Relaxed surfaces of Ag8SF6 (R-3)

Miller indices refer to the conventional cell with roughly a = 9.3 Å, c = 10.2 Å. A slab's termination, or an adsorbate's site, needn't be the most stable one. Unless it was free, the lattice is the bulk crystal's, which may come from another functional.

A (3-2-12) slab (40 Ag, 30 F and 5 S atoms), relaxed in r2SCAN+rVV10 with the first 19 atoms held:
75
Lattice="8.3858 0 0 0.7234 10.9601 0 0 0 26.0702" pbc="T T F"
F 7.236 4.392 11.036
Ag 0.769 1.536 11.243
Ag 2.701 6.312 12.285
F 4.619 3.455 12.492
Ag 5.212 9.106 12.785
F 6.009 7.093 12.856
Ag 8.496 7.236 12.891
S 3.47 0.324 13.035
F 7.765 1.89 13.012
Ag 1.977 10.319 12.964
Ag 5.685 1.29 13.106
F 8.283 9.719 13.058
Ag 7.553 4.373 13.179
F 1.653 4.516 13.214
Ag 2.451 2.503 13.285
F 3.043 8.154 13.578
Ag 4.962 5.298 13.785
Ag 6.894 10.073 14.828
F 8.812 7.217 15.034
F 5.919 0.17 7.166
F 1.733 7.909 7.364
Ag 4.975 2.028 7.757
S 3.953 4.168 7.865
F 5.533 7.212 7.9
Ag 2.782 9.636 7.937
F 8.297 5.236 8.072
Ag 7.923 7.625 8.114
Ag 1.971 2.912 8.195
Ag 6.239 4.755 8.151
F 3.228 0.387 8.337
F 8.5 1.881 8.357
Ag 5.736 9.421 8.364
Ag 8.414 10.629 8.368
Ag 3.178 6.503 8.511
Ag 6.843 2.56 9.776
F 1.475 10.577 10.042
Ag 1.085 5.238 10.192
Ag 4.364 3.704 10.28
Ag 6.388 6.764 10.447
F 4.608 9.157 10.386
S 8.763 7.518 10.523
F 5.925 0.598 10.569
Ag 3.468 0.791 10.58
F 4.278 6.114 10.647
Ag 2.571 8.485 10.587
F 1.999 3.329 10.681
Ag 7.416 9.528 10.789
Ag 0.246 2.081 15.281
F 3.384 5.495 15.423
F 5.664 8.28 15.389
F 1.014 0.051 15.501
Ag 5.091 3.124 15.483
S 7.285 4.091 15.547
Ag 4.195 10.818 15.49
Ag 1.275 4.845 15.623
F 3.055 2.452 15.685
Ag 3.298 7.905 15.79
Ag 6.577 6.371 15.878
F 6.187 1.032 16.028
Ag 0.82 9.049 16.295
Ag 4.485 5.106 17.559
F 3.711 0.261 17.733
Ag 7.634 0.981 17.702
Ag 1.926 2.188 17.706
F 7.549 9.728 17.713
Ag 1.423 6.854 17.919
Ag 5.691 8.697 17.875
Ag 8.125 3.984 17.957
F 7.751 6.373 17.998
Ag 4.88 1.973 18.134
F 2.129 4.397 18.171
S 3.71 7.442 18.205
Ag 2.687 9.581 18.313
F 5.929 3.7 18.706
F 1.02 0.479 18.904

A (12-32) slab (40 Ag, 30 F and 5 S atoms), relaxed in r2SCAN+rVV10 with the first 29 atoms held:
75
Lattice="8.3858 0 0 -0.7234 10.9601 0 0 0 27.0945" pbc="T T F"
Ag 5.92 0.395 11.619
F 5.789 6.211 11.57
Ag 3.515 9.1 11.755
Ag 0.531 2.687 11.874
F 2.125 10.873 12.086
Ag 2.856 5.231 12.165
F 0.37 5.145 12.285
F 0.206 8.279 12.267
Ag 6.106 8.193 12.387
F 6.836 2.551 12.466
Ag 0.045 10.737 12.678
Ag 5.447 4.324 12.797
Ag 3.765 2.068 12.933
F 3.173 7.213 12.982
S 6.216 10.311 13.547
F 1.596 2.45 14.112
Ag 1.004 7.594 14.162
Ag 7.708 5.338 14.297
Ag 4 9.885 14.416
F 6.318 7.112 14.629
Ag 7.049 1.469 14.707
F 4.563 1.384 14.828
F 4.399 4.517 14.809
Ag 1.913 4.431 14.93
F 1.92 9.749 15.008
Ag 4.238 6.975 15.221
Ag 1.254 0.563 15.34
F 7.366 3.451 15.525
Ag 7.234 9.267 15.475
F 5.338 3.134 7.356
Ag 6.183 1.209 7.568
F 5.947 10.131 7.711
F 0.798 3.492 7.798
Ag 6.879 4.679 7.769
F 3.517 5.533 8.025
Ag 3.093 3.264 8.296
S 7.616 6.962 8.256
Ag 1.464 5.99 8.379
Ag 4.275 9.375 9.01
Ag 0.132 1.86 9.11
Ag 5.278 6.624 9.067
F 2.02 9.921 9.072
Ag 7.026 8.979 9.548
F 5.046 0.793 9.698
Ag 2.629 0.96 9.906
F 7.109 3.594 9.959
F 3.404 7.44 10.1
Ag 1.178 8.123 10.18
Ag 5.044 3.268 10.315
F 8.12 0.045 10.354
Ag 7.942 5.922 10.425
S 2.74 3.158 10.939
S 2.029 6.505 16.155
Ag 5.213 3.74 16.67
F 5.035 9.617 16.74
Ag -0.275 6.394 16.78
Ag 3.591 1.539 16.914
F 1.365 2.222 16.995
F 6.045 6.068 17.136
Ag 2.14 8.702 17.189
F -0.277 8.869 17.397
Ag 6.129 0.684 17.546
Ag 7.877 3.038 18.028
Ag 4.637 7.803 17.984
F 2.026 10.701 18.023
Ag 0.494 0.287 18.085
Ag 3.305 3.673 18.716
S 5.539 2.7 18.838
Ag 1.676 6.399 18.799
F 1.252 4.129 19.069
Ag 6.276 4.983 19.325
F 3.971 6.17 19.296
F 6.484 10.491 19.383
Ag 6.972 8.453 19.527
F 7.817 6.528 19.739

A (2-1-13) slab (32 Ag, 24 F and 4 S atoms), relaxed in r2SCAN+rVV10 with the first 24 atoms held:
60
Lattice="6.1801 0 0 -0.4908 14.2429 0 0 0 24.6444" pbc="T T F"
Ag 2.588 8.946 10.327
Ag 3.821 5.804 10.483
Ag 4.461 2.259 10.636
Ag 2.385 12.695 10.842
S 4.708 7.994 10.995
Ag 0.851 3.293 11.147
Ag 4.955 13.729 11.354
Ag 5.594 10.184 11.507
Ag 0.647 7.042 11.663
F 5.61 4.881 11.95
F 0.499 12.014 11.922
F 0.85 1.241 12.135
F 2.385 6.063 12.51
F 3.806 2.424 12.695
F 2.246 9.534 12.723
Ag 2.588 0.262 12.982
Ag 3.331 11.363 13.137
Ag 3.97 7.818 13.291
Ag 2.385 4.011 13.497
S 4.217 13.553 13.65
Ag 0.36 8.852 13.802
Ag 4.955 5.046 14.009
Ag 5.594 1.501 14.162
Ag 0.157 12.602 14.317
F 4.616 8.488 7.431
F 4.082 5.063 8.028
Ag 3.843 10.367 8.049
F 1.139 5.78 8.069
Ag 2.971 7.13 8.133
F 2.564 12.14 8.065
S 4.94 1.957 8.239
Ag 2.642 3.239 8.205
Ag -0.042 4.015 8.427
Ag 3.689 13.938 8.429
F 1.204 9.214 8.586
Ag 0.42 11.176 8.949
Ag -0.247 7.267 8.995
Ag 0.813 1.276 9.202
F -0.274 13.154 9.354
F 2.601 0.635 10.149
F 3.775 11.065 10.352
F 2.814 3.935 10.472
F 0.421 3.369 14.173
F 5.15 10.483 14.292
F 0.635 6.67 14.495
F 3.018 8.393 15.291
Ag 2.423 6.029 15.443
Ag 3.482 0.038 15.649
Ag 2.325 10.372 15.696
F 1.541 12.333 16.058
Ag 3.278 3.289 16.217
Ag 5.236 7.609 16.215
Ag 0.594 4.066 16.439
S 4.476 5.347 16.405
Ag 0.264 0.175 16.511
F 2.096 1.524 16.575
F 5.333 2.241 16.616
F 0.181 9.407 16.58
Ag 5.082 11.18 16.596
F 4.309 13.059 17.214

A (11-23) slab (32 Ag, 24 F and 4 S atoms), relaxed in r2SCAN+rVV10 with the first 28 atoms held:
60
Lattice="6.1801 0 0 0.4908 14.2429 0 0 0 25.663" pbc="T T F"
F 6.1 11.817 10.555
Ag 4.461 4.819 10.654
F 2.737 6.559 11.143
F 0.85 3.137 11.328
Ag 2.875 10.231 11.352
S 4.708 0.69 11.504
Ag 2.588 1.852 11.483
Ag 1.138 13.77 11.526
Ag 0.851 5.391 11.657
F 2.876 12.485 11.68
F 0.99 9.063 11.865
Ag 5.445 10.803 12.354
F 3.806 3.805 12.453
Ag 3.821 7.844 12.51
Ag 5.594 2.219 13.153
F 5.61 6.258 13.21
Ag 4.461 13.503 13.309
F 2.246 1 13.798
Ag 2.385 4.672 14.006
F 0.85 11.821 13.983
Ag 2.588 10.536 14.137
Ag 0.647 8.211 14.18
S 4.708 9.373 14.159
F 2.385 6.925 14.335
Ag 0.851 14.074 14.311
F 0.499 3.504 14.52
Ag 4.955 5.244 15.009
F 3.806 12.488 15.108
F 0.078 2.097 7.541
Ag 5.221 3.917 8.06
F 4.061 11.829 8.292
F 2.837 3.74 8.527
Ag 5.666 10.326 8.582
Ag 2.371 1.597 8.726
S 5.203 6.228 8.799
F 1.491 9.249 8.758
Ag 1.294 5.242 8.89
Ag 3.011 7.556 8.947
Ag 1.903 11.591 9.068
F 1.875 13.91 9.076
Ag 5.595 1.42 9.446
Ag 4.361 13.418 9.786
F 4.351 9.116 10.093
Ag 6.335 7.718 10.339
Ag 3.081 2.345 15.324
F 5.064 0.946 15.57
Ag 5.545 10.888 15.877
Ag 3.82 8.643 16.217
F 1.851 10.396 16.587
Ag 1.824 12.715 16.595
Ag 0.225 2.507 16.716
Ag 1.942 4.82 16.773
F 1.745 0.814 16.905
S 4.213 3.835 16.864
Ag 0.864 8.466 16.937
F 0.399 6.322 17.136
Ag 4.24 13.98 17.081
F 5.846 12.477 17.371
Ag 4.195 6.146 17.603
F 3.158 7.966 18.122

A (02-21) slab (24 Ag, 18 F and 3 S atoms), relaxed in r2SCAN+rVV10 with the first 15 atoms held:
45
Lattice="8.3858 0 0 -3.4695 7.6344 0 0 0 24.83" pbc="T T F"
F 1.817 6.908 10.85
Ag 4.303 7.031 10.931
Ag 0.769 4.905 11.128
Ag 4.488 1.195 11.454
F 2.32 0.033 11.885
F 7.56 1.682 11.916
Ag 1.254 2.28 12.027
S 3.47 3.166 12.415
Ag 5.685 4.052 12.803
F -0.621 4.65 12.914
F 4.619 6.299 12.945
Ag 2.451 5.137 13.376
Ag 6.171 1.427 13.702
Ag -0.833 6.935 13.899
F 1.653 7.059 13.98
F 5.95 4.207 6.755
Ag 4.704 2.768 7.892
Ag 5.21 5.938 7.909
Ag -0.604 3.968 7.959
F 3.158 4.683 8.135
F -0.096 6.227 8.315
Ag 1.922 7 8.419
S 7.596 0.306 8.605
Ag 1.423 1.044 9.083
F 3.531 1.46 9.18
F 0.826 3.323 9.478
Ag 6.665 2.167 9.782
Ag -1.515 6.23 10.149
Ag 3.347 4.18 10.22
F 5.921 4.149 10.291
F 1.018 2.183 14.539
Ag 3.592 2.152 14.61
Ag 0.068 0.102 14.681
Ag 0.274 4.165 15.048
F 6.114 3.009 15.352
F 3.408 4.871 15.65
Ag 5.516 5.288 15.747
S -0.657 6.026 16.225
Ag 1.548 6.966 16.411
F 7.035 0.105 16.515
F 3.781 1.649 16.695
Ag 1.73 0.394 16.921
Ag -0.842 2.364 16.871
Ag 2.235 3.563 16.938
F 0.989 2.125 18.075

A (11-20) slab (24 Ag, 18 F and 3 S atoms), relaxed in r2SCAN+rVV10 with the first 17 atoms held:
45
Lattice="6.1801 0 0 -0.9815 8.3282 0 0 0 28.0592" pbc="T T F"
F 1.341 7.444 11.74
F 3.367 5.048 11.779
Ag 0.886 1.13 12.085
F 0.411 4.167 12.746
Ag 3.079 7.968 12.924
F 3.718 2.103 13.063
Ag -0.244 6.184 13.19
S 0 0 14.03
Ag 1.832 2.936 14.03
Ag 3.366 5.393 14.03
Ag 5.443 2.144 14.869
F 1.48 6.225 14.997
Ag 2.12 0.36 15.135
F 4.788 4.161 15.313
Ag 4.312 7.198 15.974
F 3.857 0.884 16.319
F 1.832 3.28 16.28
F 1.739 3.292 7.49
F 0.114 0.1 8.134
Ag 1.249 5.526 8.064
F 2.395 7.425 8.398
Ag 3.537 3.584 8.527
Ag -0.052 2.149 8.664
S 5.599 4.371 9.434
Ag 3.988 6.214 9.413
Ag 3.78 1.044 9.694
Ag 0.313 7.601 9.772
F 1.85 2.12 10.398
Ag 1.534 4.675 10.685
F 4.275 8.066 10.833
Ag 4.781 3.078 11.384
Ag 0.418 5.251 16.675
F 0.923 0.262 17.226
Ag 3.665 3.653 17.374
F 3.349 6.208 17.661
Ag 4.886 0.727 18.287
Ag 1.419 7.284 18.366
Ag 1.21 2.114 18.646
S -0.401 3.957 18.625
Ag 5.251 6.179 19.395
Ag 1.661 4.744 19.533
F 2.803 0.903 19.661
F 5.084 8.228 19.925
Ag 3.95 2.802 19.996
F 3.459 5.036 20.569

A (10-10) slab (40 Ag, 30 F and 5 S atoms), relaxed in r2SCAN+rVV10 with the first 25 atoms held:
75
Lattice="9.0804 0 0 0 9.8175 0 0 0 28.1" pbc="T T F"
Ag 7.136 1.844 11.582
F 5.507 0.48 12.009
F 3.256 2.792 12.192
Ag 5.38 5.117 12.289
Ag 3.435 7.973 12.443
Ag 1.105 1.844 13.036
Ag 8.241 4.701 13.19
F 1.284 7.025 13.287
F 8.113 9.337 13.469
F 6.791 2.792 13.867
Ag 6.485 7.973 13.896
Ag 4.54 0.188 14.05
Ag 4.54 3.084 14.05
S 4.54 6.545 14.05
F 2.289 0.48 14.233
Ag 2.595 5.117 14.204
F 0.967 3.753 14.631
F 7.797 6.065 14.813
Ag 0.839 8.389 14.91
Ag 7.975 1.428 15.064
Ag 5.646 5.117 15.657
Ag 3.701 7.973 15.811
F 5.824 0.48 15.908
F 3.573 2.792 16.091
Ag 1.945 1.428 16.518
Ag 3.294 1.392 7.792
S 4.652 9.167 7.911
F 2.54 3.457 7.976
F 1.165 0.474 8.114
F 6.561 5.729 8.375
Ag 5.967 1.256 8.614
F 7.468 2.712 8.623
Ag 4.522 6.615 8.732
Ag 7.678 7.571 8.949
Ag 2.636 8.594 9.04
Ag 4.206 3.747 9.225
Ag 0.556 1.921 9.52
F 0.838 7.65 9.715
F 7.628 9.663 9.742
Ag 7.842 4.679 9.834
Ag 5.363 8.69 10.31
Ag 3.728 1.323 10.519
F 5.724 3.676 10.712
F 3.572 5.968 10.763
Ag 1.907 4.704 11.176
S 0.016 3.311 11.402
F 2.331 9.517 11.421
Ag 0.061 9.614 11.41
Ag 8.908 6.689 11.507
F 6.619 7.187 11.502
F 2.461 5.903 16.598
Ag 0.172 6.401 16.593
Ag 9.019 3.476 16.69
F 6.749 3.573 16.679
S 9.064 9.779 16.697
Ag 7.174 8.386 16.924
F 5.508 7.122 17.337
F 3.356 9.414 17.388
Ag 5.352 1.949 17.581
Ag 3.717 4.4 17.79
Ag 1.239 8.412 18.266
F 1.452 3.427 18.358
F 8.242 5.44 18.385
Ag 8.524 1.352 18.58
Ag 4.875 9.343 18.875
Ag 6.444 4.497 19.06
Ag 1.402 5.519 19.151
Ag 4.558 6.475 19.368
F 1.613 0.56 19.477
Ag 3.114 2.016 19.485
F 2.52 7.361 19.725
F 7.915 2.799 19.986
F 6.54 9.633 20.124
S 4.429 3.923 20.189
Ag 5.787 1.881 20.308

A (01-12) slab (24 Ag, 18 F and 3 S atoms), relaxed in r2SCAN+rVV10 with the first 19 atoms held:
45
Lattice="6.1801 0 0 0 9.0804 0 0 0 27.0161" pbc="T T F"
F 2.737 0.967 11.447
F 0.99 3.573 11.405
Ag 5.445 5.38 11.364
Ag 4.461 8.241 11.488
Ag 0.851 0 12.28
Ag 3.821 2.595 12.378
F 0.85 6.83 12.624
Ag 2.588 5.646 13.148
F 5.61 1.284 13.511
S 4.708 4.54 13.508
F 3.806 7.797 13.505
Ag 0.647 3.435 13.868
F 2.385 2.251 14.392
Ag 5.594 6.485 14.638
Ag 2.385 0 14.737
Ag 4.955 0.839 15.528
F 2.246 5.507 15.611
F 0.499 8.113 15.569
Ag 3.97 3.701 15.652
F 2.155 7.763 6.504
F 1.286 2.125 7.468
Ag 0.605 8.899 7.475
Ag 3.593 8.127 7.969
Ag 0.574 3.837 8.441
Ag 2.627 1.413 9.155
S 5.227 0.02 9.349
F 6.135 5.655 9.294
F 4.191 3.137 9.436
Ag 0.954 7.737 9.904
F 2.862 6.824 10.227
Ag 6.07 1.964 10.465
Ag 2.88 4.58 10.497
Ag 0.355 4.5 16.519
Ag 3.345 7.116 16.551
F 0.374 2.257 16.789
Ag 2.281 1.343 17.112
F 5.225 5.943 17.58
F 3.281 3.426 17.722
S 4.189 9.06 17.667
Ag 0.609 7.667 17.861
Ag 2.662 5.244 18.575
Ag 5.823 0.953 19.047
Ag 2.63 0.182 19.541
F 1.949 6.955 19.548
F 1.081 1.317 20.512

A (21-31) slab (32 Ag, 24 F and 4 S atoms), relaxed in r2SCAN+rVV10 with the first 22 atoms held:
60
Lattice="6.1801 0 0 -1.4723 13.2917 0 0 0 27.8415" pbc="T T F"
F 3.367 2.412 12.107
F 4.297 5.835 12.282
F 2.246 12.497 12.308
S 4.708 10.19 12.498
F 0.411 1.253 12.715
F 0.99 7.883 12.689
F 1.341 4.677 12.889
Ag 0.36 12.949 13.501
Ag 0.647 10.151 13.66
Ag -0.244 2.997 13.822
Ag -0.095 6.452 13.901
Ag 3.821 8.464 13.94
Ag 3.97 11.918 14.02
Ag 3.079 4.764 14.181
Ag 3.366 1.967 14.34
F 2.385 10.239 14.952
F 4.788 0.371 15.126
F 2.737 7.032 15.152
S 5.199 4.726 15.343
F 1.48 2.419 15.534
F -0.57 9.08 15.56
F 0.36 12.504 15.734
F 1.733 2.044 7.695
Ag -0.047 0.738 8.679
Ag 1.41 4.167 8.704
F 4.319 11.835 8.704
Ag 3.529 2.029 8.848
Ag 2.285 12.303 9.321
S 5.614 2.889 9.741
F 2.384 5.989 9.678
F -0.733 6.807 9.666
F 1.974 0.153 9.968
F 0.925 10.318 10.15
Ag 3.921 4.514 10.299
Ag -0.823 8.577 10.832
Ag 1.493 2.631 11.042
Ag -0.775 11.923 10.962
Ag 0.356 5.517 11.067
Ag 4.823 0.824 11.172
Ag 2.634 10.222 11.369
Ag 2.883 7.45 11.45
Ag 0.843 7.465 16.391
Ag 1.093 4.694 16.473
Ag 0.376 0.8 16.67
Ag 3.37 9.399 16.774
Ag 2.233 12.284 16.8
Ag 4.501 2.992 16.879
Ag 4.549 6.338 17.01
Ag -0.195 10.401 17.542
F 2.801 4.598 17.691
F 3.224 1.471 17.874
S 4.293 12.027 18.101
F 4.459 8.108 18.176
F 1.343 8.927 18.163
Ag 1.441 2.613 18.52
Ag 0.197 12.887 18.994
F 5.588 3.08 19.138
Ag 2.317 10.748 19.138
Ag 5.246 0.886 19.162
F 1.993 12.871 20.146

A (01-12) slab (24 Ag, 18 F and 3 S atoms), relaxed in r2SCAN+rVV10 with the first 19 atoms held:
45
Lattice="6.1801 0 0 0 9.0804 0 0 0 27.0161" pbc="T T F"
Ag 4.955 0.839 11.364
F 2.246 5.507 11.447
F 0.499 8.113 11.405
Ag 3.97 3.701 11.488
Ag 0.36 4.54 12.28
Ag 3.331 7.136 12.378
F 0.36 2.289 12.624
Ag 2.097 1.105 13.148
S 4.217 0 13.508
F 3.315 3.256 13.505
F 5.119 5.824 13.511
Ag 0.157 7.975 13.868
F 1.894 6.791 14.392
Ag 5.104 1.945 14.638
Ag 1.894 4.54 14.737
Ag 4.464 5.38 15.528
F 1.755 0.967 15.611
F 0.008 3.573 15.569
Ag 3.479 8.241 15.652
F 1.268 7.043 7.097
Ag 6.141 5.707 7.928
F 1.725 1.405 8.186
Ag 0.35 8.587 8.4
Ag 3.391 2.666 8.518
Ag 2.407 5.349 9.067
F 5.191 1.081 9.203
S 4.847 4.374 9.305
F 3.532 7.319 9.364
Ag 0.607 3.049 9.724
Ag 2.477 8.994 10.355
Ag 5.485 6.523 10.524
F 2.311 2.168 10.77
F 6.123 6.912 16.246
Ag 2.949 2.558 16.492
Ag 5.957 0.087 16.661
Ag 1.647 6.031 17.292
F 4.902 1.761 17.652
S 3.587 4.706 17.711
F 3.244 8 17.813
Ag 6.027 3.732 17.949
Ag 5.043 6.415 18.498
Ag 1.904 0.493 18.616
F 0.529 7.676 18.83
Ag 2.293 3.373 19.088
F 0.986 2.037 19.919

A (21-31) slab (32 Ag, 24 F and 4 S atoms), relaxed in r2SCAN+rVV10 with the first 22 atoms held:
60
Lattice="6.1801 0 0 -1.4723 13.2917 0 0 0 25.9767" pbc="T T F"
F 2.385 10.239 11.175
F 4.788 0.371 11.349
F 2.737 7.032 11.375
S 5.199 4.726 11.566
F 1.48 2.419 11.757
F -0.57 9.08 11.783
F 0.36 12.504 11.957
Ag 0.851 7.485 12.569
Ag 1.138 4.687 12.728
Ag 4.955 10.825 12.889
Ag 0.396 0.988 12.969
Ag 4.312 2.999 13.008
Ag 4.461 6.454 13.087
Ag 2.097 12.592 13.249
Ag 2.385 9.794 13.408
F 2.876 4.774 14.02
F 3.227 1.568 14.22
F 3.806 8.198 14.194
S 4.217 12.553 14.411
F -0.08 3.616 14.628
F 0.499 10.246 14.601
F 0.85 7.04 14.802
F 5.106 6.6 7.627
Ag 5.198 8.696 7.883
S -1.089 11.003 8.237
Ag 3.001 6.886 8.275
Ag 2.711 10.053 8.264
Ag 5.039 0.67 8.433
F 2.09 12.312 8.398
F 0.901 1.628 8.679
F 4.289 2.853 8.767
F 1.232 8.219 8.837
F 1.533 5.246 8.927
Ag 0.293 13.118 9.64
Ag 0.174 3.396 9.832
Ag -0.183 6.528 9.953
Ag 0.467 10.391 10.012
Ag 3.147 4.801 10.311
Ag 3.913 8.589 10.302
Ag 4.022 11.852 10.29
Ag 3.308 2.006 10.549
Ag 1.4 1.98 15.428
Ag 5.394 5.427 15.687
Ag -0.678 8.69 15.675
Ag 0.089 12.478 15.666
Ag 2.768 6.887 15.965
Ag 3.419 10.75 16.024
Ag 4.533 0.59 16.145
Ag 2.942 4.161 16.337
F 1.703 12.032 17.049
F 2.004 9.059 17.139
F 0.419 1.133 17.21
F 3.807 2.358 17.298
Ag -0.331 3.317 17.543
F 1.146 4.967 17.578
S 4.324 6.275 17.739
Ag 0.524 7.225 17.713
Ag 0.235 10.392 17.702
Ag 4.218 8.582 18.094
F 4.309 10.679 18.349

A (3-2-12) slab (56 Ag, 42 F and 7 S atoms), relaxed in r2SCAN+rVV10 with the first 43 atoms held:
105
Lattice="8.3858 0 0 0.7234 10.9601 0 0 0 31.1552" pbc="T T F"
F 4.619 3.455 12.492
Ag 5.212 9.106 12.785
F 6.009 7.093 12.856
Ag 8.496 7.236 12.891
S 3.47 0.324 13.035
F 7.765 1.89 13.012
Ag 1.977 10.319 12.964
Ag 5.685 1.29 13.106
F 8.283 9.719 13.058
Ag 7.553 4.373 13.179
F 1.653 4.516 13.214
Ag 2.451 2.503 13.285
F 3.043 8.154 13.578
Ag 4.962 5.298 13.785
Ag 6.894 10.073 14.828
F 8.812 7.217 15.034
Ag 0.295 1.908 15.328
Ag 3.579 0.038 15.433
F 1.817 10.854 15.398
Ag 5.447 3.121 15.507
F 3.367 2.521 15.601
S 7.662 4.086 15.578
Ag 1.492 5.051 15.649
F 3.572 5.651 15.554
Ag 3.36 8.134 15.722
Ag 6.644 6.264 15.828
F 5.846 8.278 15.757
F 6.513 0.955 16.121
Ag 0.769 9.059 16.328
Ag 1.978 2.874 17.37
F 3.896 0.018 17.577
F 5.286 3.656 17.941
Ag 4.488 5.669 17.87
Ag 7.772 3.799 17.976
Ag 1.254 6.882 18.049
F 7.56 6.282 18.143
S 3.47 7.848 18.12
F 7.765 9.413 18.097
Ag 5.685 8.813 18.191
Ag 6.829 0.936 18.264
F 0.93 1.079 18.299
Ag 2.451 10.026 18.37
F 2.32 4.717 18.663
F 6.244 0.226 7.223
F 1.94 7.829 7.29
Ag 5.196 2.026 7.83
S 3.962 4.069 7.9
Ag 3.056 9.524 7.852
F 5.632 7.252 7.974
F 8.256 5.339 8.09
Ag 8.151 7.697 8.143
F 3.497 0.313 8.17
Ag 6.214 4.795 8.2
Ag 5.982 9.46 8.301
Ag 2.065 2.719 8.375
Ag 8.744 10.574 8.39
Ag 3.32 6.458 8.519
F 8.487 1.907 8.636
F 2.042 10.645 9.886
Ag 6.805 2.738 9.994
Ag 1.181 5.212 10.089
Ag 4.262 3.736 10.325
Ag 6.472 6.924 10.425
F 4.831 9.192 10.35
Ag 3.576 0.837 10.498
F 6.071 0.621 10.557
S 0.575 7.565 10.553
Ag 2.793 8.477 10.623
F 4.351 6.163 10.687
Ag 7.614 9.581 10.749
F 1.897 3.249 10.804
F 7.321 4.661 11.052
Ag 0.625 1.379 11.213
Ag 2.714 6.235 12.301
Ag 4.225 1.937 18.854
Ag 6.314 6.793 19.942
F 8.004 3.511 20.103
F 5.042 4.923 20.351
Ag 8.434 9.551 20.406
F 2.588 2.009 20.468
Ag 4.869 10.655 20.532
S 6.364 0.607 20.603
F 0.868 7.551 20.598
Ag 0.467 1.248 20.73
Ag 3.363 7.335 20.657
Ag 2.677 4.436 20.83
F 2.832 9.94 20.805
Ag 5.758 2.96 21.066
Ag 8.52 5.434 21.161
F 5.621 8.487 21.27
F 6.838 6.265 22.519
Ag 3.619 1.714 22.636
Ag 4.874 5.453 22.78
Ag 7.304 8.559 22.765
Ag 1.68 9.672 22.854
Ag 7.173 0.475 23.012
Ag 0.725 3.377 22.955
F 3.442 7.859 22.985
F 7.069 2.833 23.065
F 1.307 0.92 23.181
S 2.977 4.103 23.255
Ag 1.743 6.146 23.325
Ag 4.607 9.608 23.304
F 4.999 0.343 23.865
F 0.695 7.946 23.932
